Tetragonal CaPtAsN from first principles

CaPtAsN was derived from CaNiAsN (P4/nmm; itself a constructed crystal) by replacing Ni by Pt.

Method
r2SCAN: meta-GGA DFT, gave the structure
HSE06: hybrid DFT, relaxed for itself
PBEsol: plane-wave DFT, relaxed for itself
PET-OMat-S: machine-learned potential, relaxed for itself

Computing times, on virtual CPUs of a shared AMD EPYC server
Method | k-points | One run
r2SCAN | 10×10×4 | 76 s on 1 CPU
PBEsol | 10×10×4 | 39 s on 1 CPU
r2SCAN+SOC | 10×10×4 | 89 s on 4 CPUs
HSE03 | 8×8×3 | 56 s on 4 CPUs
HSE06 | 8×8×3 | 56 s on 4 CPUs
PET-OMat-S | n/a | under 1 s on 1 CPU
One run is the wall time to compute the 8-atom cell from scratch, at fixed geometry with those k-points, plus any analysis of its bands, orbitals and charges, which differs between methods.

A machine-learned potential finds that this structure, once disturbed, distorts and gains at least 20 meV per atom. HSE06 tends to make a metal's bands too wide and its moments too large, so a GGA is often nearer to measurement. The density of states is a broadened average over interpolated bands, and can be 20% or more from the value at the Fermi level itself.

Structure
The crystal is tetragonal (P4/nmm). Its primitive cell in POSCAR format:
CaPtAsN
1.0
3.9106 0 0
0 3.9106 0
0 0 8.8792
N Ca Pt As
2 2 2 2
Direct
0.5 0 0.6217
0 0.5 0.3783
0.5 0 0.3642
0 0.5 0.6358
0 0 0
0.5 0.5 0
0.5 0 0.8227
0 0.5 0.1773

Properties
Property | r2SCAN | HSE06 | PBEsol | PET-OMat-S
Formation energy (eV/atom) | −0.650 | −0.589 | −0.586 | −0.571
Volume per atom (Å³) | 16.97 | 16.94 | 16.72 | 17.54
Density of states at E_F (states/eV per atom) | 0.44 | 0.36 | 0.43 | n/a
Highest phonon at Γ (cm⁻¹) | n/a | 853 | 793 | 773

It has no band gap in r2SCAN. It has none in HSE03 or HSE06 either.

Stability
At 0 K, PBEsol finds it unstable, with imaginary vibration at the zone centre (down to 60i cm⁻¹).